Relaxed point defects in In2IrO6 (P321)

Each is one defect in a periodic cell, named by the atoms that it adds and removes. Nearby atoms may have rearranged, and its site needn't be the most stable one. Unless it was free, the lattice is the bulk crystal's, which may come from another functional.

One O vacancy (In24Ir12O71, net moment 0.3 μB), relaxed in r2SCAN:
107
Lattice="4.4519 -7.7109 0 -8.9038 0 0 13.3557 -7.7109 -19.2735" pbc="T T T"
In 11.667 -10.596 -19.27
Ir 13.316 -7.722 -19.248
O 16.473 -14.471 -18.21
O 10.318 -14.818 -18.133
O 13.111 -9.299 -18.145
O 13.529 -14.477 -17.974
O 11.79 -12.308 -17.971
O 14.536 -11.935 -18.023
O 8.715 -11.852 -17.867
O 10.281 -9.565 -17.909
O 7.502 -9.382 -17.89
In 5.709 -10.088 -16.972
Ir 13.28 -12.909 -16.907
In 10.734 -7.709 -16.884
In 10.105 -13.171 -16.842
Ir 8.855 -10.248 -16.82
O 13.217 -11.295 -15.85
O 11.934 -13.789 -15.804
O 14.694 -13.591 -15.805
O 9.109 -8.666 -15.75
O 10.094 -11.269 -15.736
O 7.304 -10.73 -15.703
O 8.627 -13.821 -15.504
O 11.987 -8.641 -15.465
In 7.245 -12.482 -14.499
In 11.692 -10.626 -14.456
Ir 4.32 -7.718 -14.39
In 7.905 -7.631 -14.358
O 4.527 -9.457 -13.646
O 5.936 -7.143 -13.524
O 3.224 -6.622 -13.333
O 11.914 -12.309 -13.171
O 5.767 -11.856 -13.114
O 8.905 -11.828 -13.138
O 10.413 -9.518 -13.087
O 7.644 -9.369 -13.099
O 9.263 -6.692 -13.122
In 5.816 -9.94 -12.057
In 5.786 -5.495 -12.103
Ir 8.978 -10.272 -12.021
In 1.9 -7.678 -11.983
Ir 0.05 -5.113 -12.038
O 10.212 -11.285 -10.96
O 4.4 -11.23 -10.994
O 7.477 -10.861 -10.96
O 7.601 -6.013 -11.013
O 9.2 -8.703 -10.912
O 1.453 -5.84 -10.939
O 3.247 -8.668 -10.754
O 5.966 -8.339 -10.723
O 4.336 -6.111 -10.722
In 2.818 -10.556 -9.628
Ir 4.5 -7.701 -9.649
In 7.798 -7.716 -9.633
In 2.852 -4.819 -9.629
O 4.314 -9.288 -8.588
O 5.951 -7.054 -8.579
O 3.184 -6.773 -8.608
O 1.435 -9.542 -8.285
O 7.583 -9.424 -8.291
O 0.257 -6.715 -8.336
O -1.464 -4.545 -8.341
O 4.411 -4.155 -8.288
O 1.274 -4.141 -8.336
Ir 0.018 -5.132 -7.258
Ir 8.923 -10.273 -7.197
In 5.767 -9.955 -7.227
In 1.878 -7.699 -7.236
In 5.77 -5.459 -7.222
O -1.32 -5.995 -6.173
O 1.43 -5.866 -6.173
O -0.06 -3.547 -6.169
O 0.245 -8.693 -6.123
O -3.185 -3.559 -6.119
O 2.984 -3.156 -6.124
O 3.166 -8.653 -5.886
O 5.916 -8.354 -5.879
O 4.288 -6.119 -5.882
In -1.146 -7.712 -4.821
Ir 4.45 -7.707 -4.818
In 2.791 -4.843 -4.816
In -1.648 -2.865 -4.815
O 3.152 -6.773 -3.758
O -0.181 -1.586 -3.753
O -2.997 -7.066 -3.749
O 0.22 -6.727 -3.515
O -1.505 -4.554 -3.515
O -4.55 -4.16 -3.462
O 1.234 -4.156 -3.512
O -3.054 -1.849 -3.462
O -5.811 -1.712 -3.469
In 1.845 -7.72 -2.409
In -3.179 -5.462 -2.407
Ir -0.022 -5.148 -2.436
Ir -4.474 -2.568 -2.38
In 1.276 -2.256 -2.408
O -1.368 -6.009 -1.354
O 1.39 -5.887 -1.353
O -3.236 -3.571 -1.29
O -0.102 -3.56 -1.345
O -5.965 -3.153 -1.296
O -4.248 -0.992 -1.299
O -4.628 -6.125 -1.04
O -1.326 -0.96 -1.043
O -7.485 -0.679 -1.022
In -1.202 -7.713 -0.015
In 2.771 -4.861 -0.032
